Relaxed structures from a DFT study of Zn on Hf's site near the interface of amorphous HfO2 on amorphous InGaZn4O7

They can include metastable forms and reference structures, such as a clean host or a free molecule. Learned potentials proposed many of the starting structures, and made any amorphous part.

A periodic cell (Ga11Hf39In11O157Zn45), relaxed in r2SCAN:
263
Lattice="11 0 0 0 11 0 0 0 26.5684" pbc="T T T"
O 4.406 8.572 0.128
O 2.956 6.475 0.619
O 10.98 7.125 0.623
In 1.444 2.524 0.868
O 6.784 8.963 0.898
O 9.714 9.499 0.882
Zn 0.175 10.768 1.083
O 6.145 5.567 1.245
Zn 7.345 7.111 1.159
Zn 5.891 1.784 1.402
Zn 2.853 8.355 1.414
O 1.308 4.491 1.501
O 5.143 10.964 1.535
O 1.851 9.941 1.566
In 7.983 10.511 1.591
Zn 4.404 6.021 1.942
O 10.854 1.568 2.029
Zn 3.31 0.049 2.198
Zn 10.187 7.942 2.225
O 7.793 1.436 2.332
O 2.622 1.859 2.481
O 5.4 3.254 2.533
Zn 5.541 9.133 2.502
O 8.901 4.128 2.65
Zn 6.922 4.383 2.647
Ga 9.295 2.361 2.778
O 8.436 7.258 2.794
O 4.238 7.802 2.861
Zn 1.486 5.187 3.244
O 3.471 5.422 3.602
O 7.055 9.942 3.571
Zn 0.99 1.852 3.73
In 3.753 3.218 3.721
O 0.124 6.511 3.676
O 10.271 9.18 3.924
O 4.008 10.594 4.036
In 9.058 5.705 4.121
Zn 5.817 0.245 4.366
O 9.975 1.89 4.512
O 1.743 3.529 4.451
Zn 8.224 8.707 4.481
O 7.094 4.902 4.573
Ga 3.634 7.058 4.59
O 2.204 8.367 4.572
Zn 10.162 10.95 4.734
Ga 0.423 7.963 4.783
O 5.063 2.073 5.004
O 1.28 0.304 5.101
Ga 2.75 10.038 5.181
Zn 6.402 3.375 5.445
O 8.299 7.201 5.675
O 5.069 7.399 5.694
Zn 1.067 4.697 5.92
O 10.067 4.968 5.867
Zn 9.59 3.073 6.111
Zn 6.554 6.162 6.071
O 8.911 10.401 6.11
O 2.396 6.113 6.224
O 6.039 10.847 6.365
O 0.115 7.956 6.588
Zn 4.705 1.302 6.738
Ga 1.208 1.36 6.652
O 7.797 2.435 6.709
Zn 5.391 8.993 6.739
O 5.412 4.538 6.833
Ga 7.705 0.517 6.949
O 0.479 3.004 6.926
O 3.308 9.488 6.891
In 9.499 6.589 7.337
O 2.886 1.129 7.391
Zn 3.756 5.316 7.386
Zn 10.216 9.589 7.389
Zn 2.022 7.693 7.534
O 0.119 0.324 7.723
O 7.682 5.542 7.973
O 6.386 8.352 8.338
O 5.295 2.042 8.437
In 6.64 3.675 8.383
Ga 2.69 10.466 8.474
Zn 0.692 3.905 8.712
O 10.734 5.589 8.746
O 7.749 0.303 8.757
O 2.664 4.14 8.77
O 3.537 6.919 8.768
O 9.419 8.406 8.759
O 1.479 9.102 8.851
Zn 3.367 2.366 9.166
Zn 4.672 8.366 9.429
Ga 0.27 0.954 9.461
In 6.796 6.487 9.607
O 4.225 10.251 9.59
Zn 5.715 0.654 9.714
O 2.076 0.794 9.833
O 10.755 2.639 9.845
In 7.718 9.388 9.797
O 5.407 4.907 9.973
In 3.344 5.507 10.322
In 10.96 8.958 10.324
Zn 8.315 1.37 10.436
O 7.438 3.143 10.377
O 10.134 10.902 10.394
Ga 10.317 5.93 10.481
O 4.227 1.993 10.933
O 8.465 6.138 10.899
O 6.073 8.023 10.854
O 6.926 0.01 11.1
O 0.55 7.139 11.105
Zn 5.639 3.352 11.295
O 8.941 8.892 11.507
In 3.349 10.954 11.513
Zn 8.441 4.286 11.663
Zn 10.855 2.686 11.805
O 10.457 4.597 11.771
O 2.442 4.463 11.893
O 3.722 6.925 11.996
O 1.601 9.822 11.959
Zn 2.067 7.972 12.226
O 9.157 1.636 12.294
Zn 9.445 10.648 12.258
Zn 2.861 2.631 12.372
Zn 8.298 7.42 12.581
Ga 5.178 7.962 12.563
O 4.715 9.754 12.644
Zn 6.432 10.748 12.948
O 1.097 1.917 13.032
O 5.149 3.947 13.074
Zn 0.347 5.615 13.196
Zn 3.56 5.235 13.287
O 3.702 1.035 13.388
O 6.517 7.009 13.424
O 8.178 4.111 13.577
O 6.625 1.576 13.769
O 1.413 7.136 13.82
Zn 1.081 10.883 13.755
Ga 8.341 2.283 13.873
O 9.595 6.708 13.892
O 10.229 10.014 13.89
Zn 6.437 5.019 14.033
O 7.239 9.57 14.263
Zn 10.807 8.197 14.402
Hf 4.882 2.204 14.608
O 3.037 3.243 14.712
O 10.924 4.305 14.691
Zn 4.027 10.217 14.665
O 4.511 8.255 14.82
Hf 1.146 2.729 15.035
O 2.132 9.674 14.959
O 3.36 5.811 15.053
O 9.367 1.562 15.222
Hf 9.274 5.304 15.404
Hf 8.778 10.322 15.406
Hf 6.51 7.857 15.533
O 1.051 0.891 15.619
O 7.284 5.913 15.588
Hf 2.559 7.625 15.593
O 5.332 3.801 15.864
O 4.764 0.696 15.967
O 0.606 7.75 16.203
O 8.461 8.373 16.17
O 8.233 3.798 16.269
O 7.552 0.482 16.534
Hf 3.468 4.554 16.608
O 10.337 9.957 16.59
O 1.752 3.465 16.891
O 5.516 6.65 17.041
O 5.872 9.172 17.003
Hf 1.351 10.394 16.979
Hf 8.723 2.095 17.246
O 9.71 6.025 17.206
O 2.889 8.973 17.241
Hf 6.605 4.776 17.383
O 2.916 6.38 17.478
Hf 10.104 8.029 17.524
Hf 5.846 0.114 17.645
Hf 4.472 8.025 18.133
O 1.919 0.882 18.167
O 10.197 3.531 18.176
O 10.123 1.027 18.306
O 7.17 2.862 18.304
O 4.727 4.31 18.286
Hf 0.907 2.502 18.665
O 0.33 9.43 18.684
O 7.616 5.804 18.837
O 7.457 0.294 19.006
O 8.739 8.695 18.996
O 4.717 9.954 18.958
O 5.018 1.535 19.149
Zn 1.873 5.915 19.132
Hf 9.507 5.142 19.278
O 0.15 6.874 19.256
O 2.235 3.972 19.45
Hf 9.345 10.649 19.578
O 5.604 7.525 19.783
Hf 4.123 3.261 19.933
O 2.844 7.616 20.151
Hf 7.128 1.973 20.29
Hf 7.591 7.695 20.339
O 8.502 3.588 20.417
Hf 1.025 8.663 20.359
Hf 4.254 0.043 20.516
O 0.478 1.995 20.602
O 2.319 10.286 20.576
O 8.893 1.092 20.912
O 10.696 4.588 20.914
O 5.79 3.36 21.049
O 8.963 6.461 20.953
O 3.2 1.73 21.091
O 10.806 10.29 21.073
O 3.882 5.1 21.323
O 6.065 0.51 21.415
O 8.188 9.47 21.394
Hf 4.447 7.545 21.503
Hf 9.863 2.759 21.662
Hf 1.489 0.697 21.823
O 4.6 9.519 21.882
O 5.109 5.59 22.007
O 10.897 7.99 22.11
O 6.493 7.822 22.225
Hf 10.25 5.847 22.404
O 1.345 5.982 22.412
O 7.676 2.492 22.711
Hf 6.499 10.012 22.694
Hf 6.44 4.036 22.935
Hf 9.811 9.886 22.871
O 10.755 1.076 23.016
O 1.508 3.28 22.997
O 1.64 9.713 23.016
Hf 2.763 4.684 23.129
O 7.771 5.545 23.172
O 10.028 3.998 23.34
O 3.477 7.347 23.298
Hf 1.427 7.726 23.542
O 4.507 3.498 23.627
O 8.186 10.859 23.603
O 2.322 1.016 23.759
O 8.809 8.27 23.863
O 5.663 0.59 24.244
Hf 7.138 7.147 24.201
Hf 0.459 2.401 24.549
O 5.983 8.896 24.518
O 10.933 6.684 24.609
Hf 7.659 1.488 24.676
O 10.795 9.595 24.726
Hf 4.01 1.899 24.844
O 2.46 5.658 24.872
O 7.185 3.607 24.993
O 5.535 6.044 25.015
Hf 1.829 10.433 24.978
Zn 9.1 4.036 25.107
O 9.473 2.017 25.17
O 2.153 8.424 25.329
Hf 3.895 7.176 25.402
O 2.345 2.89 25.599
Hf 9.852 8.082 25.717
O 3.619 0.024 25.779
O 10.96 4.046 25.835
O 8.21 6.906 25.961
O 0.789 0.844 26.058
Hf 5.508 10.191 26.079
Zn 5.866 4.412 26.223
O 7.211 0.41 26.36
O 5.094 2.602 26.351
Hf 1.081 5.641 26.425

A periodic cell (Ga11Hf39In11O157Zn45), relaxed in r2SCAN:
263
Lattice="11 0 0 0 11 0 0 0 26.5684" pbc="T T T"
O 4.411 8.608 0.182
O 2.933 6.502 0.677
O 10.976 7.133 0.658
In 1.446 2.546 0.875
O 6.811 8.963 0.892
O 9.726 9.513 0.925
Zn 0.167 10.796 1.119
Zn 7.37 7.111 1.18
O 6.15 5.582 1.262
Zn 5.923 1.802 1.443
O 1.266 4.503 1.494
Zn 2.837 8.371 1.469
O 1.86 9.978 1.552
In 7.989 10.526 1.597
O 5.19 10.976 1.557
O 10.858 1.588 2.048
Zn 4.41 6.028 1.961
Zn 3.34 0.07 2.175
Zn 10.182 7.951 2.248
O 7.801 1.446 2.348
O 2.636 1.874 2.473
Zn 5.556 9.124 2.497
O 5.416 3.274 2.566
O 8.91 4.139 2.662
Zn 6.935 4.406 2.659
Ga 9.299 2.375 2.798
O 8.435 7.262 2.82
O 4.25 7.806 2.884
Zn 1.486 5.189 3.235
O 3.466 5.42 3.605
O 7.065 9.939 3.572
Zn 1.001 1.85 3.732
In 3.757 3.221 3.732
O 0.125 6.503 3.694
O 10.28 9.177 3.941
O 4.003 10.598 4.024
In 9.066 5.708 4.138
Zn 5.816 0.234 4.358
O 1.743 3.527 4.449
O 9.974 1.887 4.526
Zn 8.228 8.716 4.507
O 7.108 4.9 4.589
Ga 3.631 7.049 4.604
O 2.203 8.363 4.557
Zn 10.165 10.95 4.738
Ga 0.427 7.955 4.794
O 5.063 2.06 5.003
O 1.282 0.303 5.093
Ga 2.75 10.033 5.166
Zn 6.402 3.365 5.43
O 8.304 7.202 5.691
O 5.065 7.381 5.711
Zn 1.064 4.689 5.916
O 10.068 4.961 5.882
Zn 9.587 3.066 6.119
Zn 6.561 6.156 6.081
O 8.907 10.384 6.103
O 2.397 6.109 6.211
O 6.037 10.829 6.359
Ga 1.208 1.349 6.648
O 0.12 7.944 6.597
Zn 4.704 1.284 6.73
O 7.794 2.421 6.704
Zn 5.388 8.982 6.743
O 5.412 4.521 6.822
Ga 7.702 0.503 6.943
O 0.478 2.99 6.921
O 3.298 9.48 6.877
In 9.501 6.577 7.347
O 2.884 1.119 7.39
Zn 3.761 5.308 7.363
Zn 10.206 9.572 7.387
Zn 2.021 7.68 7.531
O 0.127 0.297 7.713
O 7.681 5.528 7.972
O 6.387 8.337 8.337
O 5.303 2.025 8.422
In 6.645 3.657 8.366
Ga 2.681 10.446 8.462
O 7.763 0.283 8.747
Zn 0.687 3.885 8.707
O 2.659 4.122 8.739
O 3.54 6.906 8.747
O 10.74 5.576 8.753
O 9.422 8.388 8.762
O 1.483 9.076 8.858
Zn 3.365 2.349 9.141
Zn 4.671 8.347 9.434
Ga 0.263 0.927 9.452
In 6.787 6.467 9.605
O 4.223 10.231 9.568
Zn 5.707 0.636 9.702
O 2.065 0.765 9.827
O 10.738 2.612 9.822
In 7.717 9.369 9.792
O 5.399 4.885 9.953
In 3.336 5.49 10.285
In 10.963 8.932 10.329
Zn 8.315 1.349 10.428
O 7.441 3.122 10.363
O 10.134 10.879 10.398
Ga 10.305 5.902 10.485
O 4.218 1.965 10.9
O 8.455 6.113 10.895
O 6.066 7.997 10.856
O 0.527 7.11 11.131
O 6.923 10.993 11.08
Zn 5.634 3.316 11.253
O 8.937 8.873 11.505
In 3.339 10.917 11.486
Zn 8.413 4.266 11.668
Zn 10.832 2.649 11.78
O 2.421 4.429 11.84
O 10.433 4.556 11.762
O 1.59 9.766 11.941
O 3.705 6.908 11.966
O 9.146 1.608 12.301
Zn 2.841 2.598 12.334
Zn 2.039 7.915 12.258
Zn 9.44 10.623 12.261
Zn 8.288 7.396 12.568
Ga 5.161 7.933 12.576
O 4.715 9.735 12.607
Zn 6.431 10.72 12.922
O 1.087 1.862 12.981
O 5.144 3.887 13.029
Zn 3.565 5.188 13.202
Zn 0.335 5.553 13.186
O 3.697 1.006 13.344
O 6.521 6.97 13.407
O 8.144 4.094 13.582
Zn 1.1 10.795 13.707
O 6.643 1.538 13.764
Ga 8.349 2.268 13.889
O 9.593 6.679 13.876
O 1.402 7.045 13.865
O 10.222 9.978 13.9
Zn 6.378 4.984 14.061
O 7.233 9.553 14.243
Zn 10.793 8.15 14.423
Hf 4.882 2.182 14.542
Zn 4.037 10.197 14.634
O 2.983 3.193 14.671
O 10.905 4.25 14.669
O 4.543 8.231 14.752
O 2.183 9.596 14.89
Hf 1.069 2.614 14.989
O 3.547 5.767 14.958
O 9.433 1.606 15.232
Hf 9.247 5.255 15.36
Hf 8.774 10.335 15.391
Hf 6.519 7.859 15.493
O 1.057 0.761 15.553
O 7.259 5.913 15.596
Hf 2.623 7.527 15.554
O 5.36 3.761 15.799
O 4.753 0.694 15.933
O 8.475 8.37 16.123
O 0.643 7.981 16.233
O 8.198 3.789 16.283
O 7.544 0.556 16.472
Hf 3.407 4.442 16.48
O 10.24 10.034 16.669
O 1.711 3.295 16.834
Hf 1.327 10.245 16.888
O 5.468 6.701 17.045
O 5.948 9.243 16.95
O 9.742 6.032 17.109
O 2.579 6.138 17.194
O 3 8.881 17.158
Hf 8.697 2.113 17.298
Hf 6.57 4.794 17.366
Hf 10.065 8.03 17.518
Hf 5.87 0.183 17.591
O 1.881 0.734 18.113
Hf 4.599 8.15 18.146
O 10.212 3.544 18.163
O 4.668 4.309 18.185
O 7.155 2.945 18.346
O 10.129 1.069 18.35
Hf 0.897 2.38 18.597
O 0.293 9.398 18.687
Zn 1.641 5.757 18.844
O 7.63 5.854 18.796
O 7.51 0.437 18.958
O 8.691 8.721 18.981
O 4.869 9.999 18.979
O 4.971 1.541 19.084
Hf 9.515 5.151 19.24
O 0.039 6.799 19.204
O 2.239 3.909 19.378
O 2.736 7.838 19.371
Hf 9.342 10.663 19.588
Hf 4.12 3.205 19.82
O 5.553 7.479 19.88
Hf 7.159 2.037 20.348
Hf 7.6 7.687 20.343
O 8.549 3.613 20.445
Hf 1.026 8.741 20.392
Hf 4.291 0.026 20.55
O 0.543 1.975 20.579
O 2.348 10.293 20.648
O 2.674 7.407 20.799
O 8.916 1.127 20.942
O 5.753 3.492 20.946
O 10.774 4.61 20.858
O 8.962 6.455 20.97
O 3.261 1.733 21.11
O 10.791 10.302 21.085
O 6.084 0.548 21.409
O 8.166 9.473 21.389
Hf 9.968 2.778 21.622
Hf 4.598 7.421 21.725
Hf 1.538 0.747 21.885
O 4.663 9.517 21.884
O 4.41 5.408 22.063
O 10.939 7.975 22.118
Hf 10.354 5.855 22.344
O 6.541 7.768 22.281
O 1.423 5.95 22.506
O 7.493 2.518 22.686
Hf 6.511 10.032 22.713
Hf 6.293 4.074 22.893
Hf 9.833 9.909 22.915
O 10.775 1.117 23.005
O 1.526 3.227 22.95
O 1.555 9.761 23.08
Hf 2.834 4.651 23.209
O 7.624 5.541 23.174
O 10.012 4.046 23.28
O 3.539 7.582 23.462
Hf 1.481 7.749 23.554
O 8.205 10.909 23.579
O 4.512 3.404 23.705
O 2.344 1.004 23.822
O 8.834 8.283 23.887
O 5.66 0.562 24.269
Hf 7.175 7.135 24.272
Hf 0.469 2.433 24.547
O 6.05 8.907 24.543
O 10.982 6.73 24.633
Hf 7.634 1.538 24.661
O 10.739 9.694 24.801
Hf 4.006 1.86 24.929
O 2.518 5.666 24.908
O 7.179 3.631 25.003
O 9.466 2.058 25.108
Zn 9.085 4.077 25.052
O 5.525 6.074 25.067
Hf 1.804 10.438 25.054
O 2.074 8.427 25.408
Hf 3.9 7.209 25.478
O 2.349 2.931 25.599
Hf 9.887 8.107 25.739
O 3.621 0.005 25.843
O 10.957 4.093 25.78
O 8.264 6.887 25.996
O 0.784 0.895 26.091
Hf 5.544 10.197 26.093
Zn 5.884 4.414 26.245
O 7.241 0.428 26.351
O 5.108 2.6 26.403
Hf 1.077 5.673 26.422

A periodic cell (Ga11Hf39In11O157Zn45), relaxed in r2SCAN:
263
Lattice="11 0 0 0 11 0 0 0 26.5684" pbc="T T T"
O 4.5 8.579 0.149
O 2.995 6.535 0.665
O 0.068 7.164 0.746
In 1.571 2.571 0.789
O 6.835 8.992 0.935
O 9.749 9.545 1.029
Zn 0.159 10.864 0.982
Zn 7.392 7.127 1.132
O 1.935 10.015 1.205
O 6.181 5.589 1.261
Zn 5.92 1.863 1.435
O 1.353 4.498 1.446
Zn 2.91 8.396 1.404
O 5.276 0.01 1.552
In 7.999 10.574 1.598
Zn 3.375 0.082 2.039
O 10.897 1.634 1.994
Zn 4.441 6.037 1.969
O 7.821 1.518 2.262
Zn 10.191 7.977 2.297
O 2.677 1.875 2.428
Zn 5.599 9.134 2.529
O 5.414 3.303 2.592
Ga 9.335 2.41 2.743
O 8.919 4.174 2.673
Zn 6.946 4.424 2.668
O 8.429 7.283 2.826
O 4.266 7.832 2.878
Zn 1.478 5.198 3.193
O 3.458 5.449 3.606
O 7.078 9.998 3.6
Zn 1.013 1.855 3.666
In 3.741 3.242 3.728
O 0.132 6.492 3.731
O 3.974 10.609 3.942
O 10.295 9.178 3.99
In 9.049 5.735 4.149
Zn 5.77 0.259 4.353
O 1.726 3.535 4.42
O 9.961 1.898 4.49
Zn 8.225 8.74 4.512
O 7.089 4.918 4.609
Ga 3.635 7.077 4.59
O 2.204 8.381 4.557
Zn 10.157 10.972 4.726
Ga 0.438 7.947 4.826
O 5.029 2.078 5.014
O 1.288 0.339 5.067
Ga 2.752 10.066 5.136
Zn 6.369 3.386 5.438
O 8.278 7.227 5.703
O 5.051 7.407 5.718
Zn 1.039 4.71 5.89
O 10.036 4.976 5.891
Zn 9.564 3.077 6.085
Zn 6.532 6.171 6.094
O 8.899 10.413 6.105
O 2.37 6.115 6.248
O 6.008 10.865 6.362
Ga 1.194 1.382 6.622
O 0.107 7.947 6.622
O 7.767 2.443 6.706
Zn 5.368 9.012 6.745
Zn 4.68 1.323 6.751
O 5.36 4.529 6.849
Ga 7.684 0.527 6.925
O 0.46 3.018 6.91
O 3.303 9.546 6.858
O 2.859 1.177 7.396
Zn 3.716 5.322 7.433
In 9.465 6.593 7.354
Zn 10.199 9.589 7.376
Zn 1.987 7.673 7.565
O 0.12 0.32 7.69
O 7.626 5.555 7.983
O 6.356 8.372 8.349
In 6.6 3.679 8.386
Ga 2.664 10.492 8.447
O 5.249 2.05 8.472
O 7.712 0.304 8.738
Zn 0.633 3.914 8.699
O 2.602 4.175 8.84
O 10.693 5.604 8.758
O 3.5 6.93 8.808
O 9.411 8.418 8.763
O 1.479 9.113 8.844
Zn 3.317 2.388 9.176
Ga 0.233 0.95 9.43
Zn 4.634 8.39 9.437
Zn 5.739 0.592 9.62
In 6.73 6.49 9.618
O 4.197 10.282 9.576
O 2.035 0.796 9.82
O 10.683 2.627 9.805
In 7.718 9.38 9.794
O 5.334 4.924 10.002
In 10.968 8.969 10.321
Zn 8.278 1.374 10.431
O 7.385 3.146 10.379
In 3.268 5.537 10.39
O 10.106 10.901 10.382
Ga 10.281 5.954 10.492
O 8.425 6.156 10.888
O 6.024 8.031 10.86
O 4.089 2.103 10.983
O 6.896 0.005 11.075
O 0.553 7.136 11.096
Zn 5.582 3.361 11.297
In 3.313 -0.001 11.498
O 8.936 8.898 11.507
Zn 8.408 4.297 11.633
O 10.415 4.584 11.738
Zn 10.785 2.665 11.763
O 1.562 9.821 11.929
O 2.295 4.575 12.031
O 3.676 6.923 12.064
O 9.112 1.615 12.286
Zn 2.021 7.988 12.278
Zn 9.433 10.64 12.268
Zn 2.778 2.69 12.404
Zn 8.27 7.432 12.563
Ga 5.136 7.98 12.575
O 4.678 9.772 12.619
Zn 6.396 10.762 12.921
O 1.039 1.886 12.976
O 5.113 3.994 13.091
Zn 0.556 5.47 13.1
O 3.665 1.019 13.384
Zn 3.554 5.25 13.399
O 6.499 7.031 13.403
O 8.154 4.115 13.545
O 6.577 1.605 13.718
Zn 1.049 10.848 13.706
Ga 8.3 2.289 13.859
O 9.523 6.717 13.884
O 1.35 7.118 13.861
O 10.185 10.004 13.935
Zn 6.441 5.064 13.977
O 7.192 9.588 14.245
Zn 10.721 8.152 14.408
Hf 4.832 2.209 14.58
O 2.962 3.219 14.636
O 10.921 4.295 14.628
Zn 4.025 10.24 14.639
O 4.482 8.225 14.774
O 2.152 9.669 14.864
Hf 1.059 2.659 14.982
O 9.378 1.619 15.194
O 3.257 5.777 15.188
Hf 9.268 5.297 15.329
Hf 8.715 10.361 15.407
Hf 6.508 7.877 15.505
O 0.965 0.81 15.566
O 7.253 5.914 15.559
Hf 2.543 7.684 15.555
O 5.239 3.766 15.903
O 4.721 0.724 15.952
O 8.184 3.818 16.236
O 0.581 8.06 16.246
O 8.424 8.39 16.164
O 7.478 0.609 16.434
Hf 3.4 4.442 16.683
O 1.72 3.324 16.817
O 10.106 10.082 16.785
O 5.891 9.249 16.932
Hf 1.276 10.314 16.918
O 5.536 6.7 17.045
O 9.769 6.077 17.092
Hf 8.691 2.151 17.233
O 2.925 8.986 17.168
Hf 6.575 4.786 17.347
O 2.829 6.389 17.429
Hf 5.832 0.18 17.617
Hf 10.037 8.065 17.576
O 1.927 0.769 18.086
O 10.249 3.583 18.064
Hf 4.51 8.072 18.096
O 10.163 1.146 18.264
O 7.158 2.943 18.311
O 4.714 4.359 18.308
Hf 0.918 2.394 18.571
O 0.304 9.493 18.696
O 7.671 5.83 18.765
O 2.844 6.795 18.848
O 7.522 0.391 18.897
O 4.743 9.958 18.929
O 8.622 8.731 19.14
O 5.051 1.548 19.177
Hf 9.627 5.177 19.179
O 2.274 3.758 19.336
O 10.904 6.995 19.29
Hf 9.417 10.704 19.427
O 5.511 7.47 19.825
Hf 4.151 3.301 20
Hf 7.149 2.027 20.29
O 8.659 3.569 20.324
Zn 1.786 5.476 20.271
Hf 7.534 7.451 20.25
Hf 0.836 8.63 20.431
O 0.527 1.877 20.549
Hf 4.257 10.946 20.533
O 2.268 10.314 20.676
O 10.912 4.67 20.778
O 8.891 1.038 20.851
O 5.889 3.534 21.048
O 8.906 6.26 20.984
O 3.344 1.712 21.133
O 10.471 10.041 21.095
O 2.408 7.589 21.202
O 3.623 5.065 21.344
O 6.07 0.528 21.382
Hf 4.42 7.162 21.541
Hf 9.938 2.674 21.555
O 4.705 9.312 21.816
Hf 1.644 0.803 21.931
O 7.394 8.548 21.961
O 10.883 7.815 22.193
O 6.139 6.221 22.331
Hf 10.233 5.805 22.439
O 7.772 2.588 22.612
O 1.316 5.719 22.661
Hf 6.386 10.12 22.771
O 1.707 2.976 22.891
Hf 6.556 4.208 22.913
O 10.854 1.048 23.041
O 1.312 9.739 23.09
Hf 10.075 9.9 23.134
O 10.256 3.818 23.219
Hf 2.848 4.514 23.217
O 3.713 7.129 23.399
Hf 1.654 7.645 23.377
O 8.269 10.89 23.404
O 8.384 5.544 23.523
O 4.705 3.548 23.614
O 2.677 0.75 23.744
O 8.987 8.392 24.015
Hf 7.293 7.219 24.066
O 5.732 0.597 24.233
Hf 0.444 2.493 24.519
O 6.037 8.872 24.472
Hf 7.765 1.502 24.584
O 0.161 6.857 24.725
Hf 4.129 1.901 24.849
O 7.221 3.583 24.906
Zn 9.132 4.197 24.948
O 2.634 5.587 24.97
O 5.765 6.086 25.06
O 2.407 8.454 25.136
O 10.85 9.803 25.089
Hf 1.934 10.419 25.097
O 9.515 2.076 25.168
O 2.423 2.943 25.411
Hf 4.049 7.109 25.45
O -0.001 4.169 25.725
Hf 9.954 8.127 25.844
O 3.751 0.126 25.92
O 0.899 0.998 26.046
O 8.261 7.008 25.956
Hf 5.599 10.183 26.114
Zn 5.989 4.437 26.2
O 7.345 0.357 26.25
O 5.159 2.655 26.38
Hf 1.149 5.726 26.394
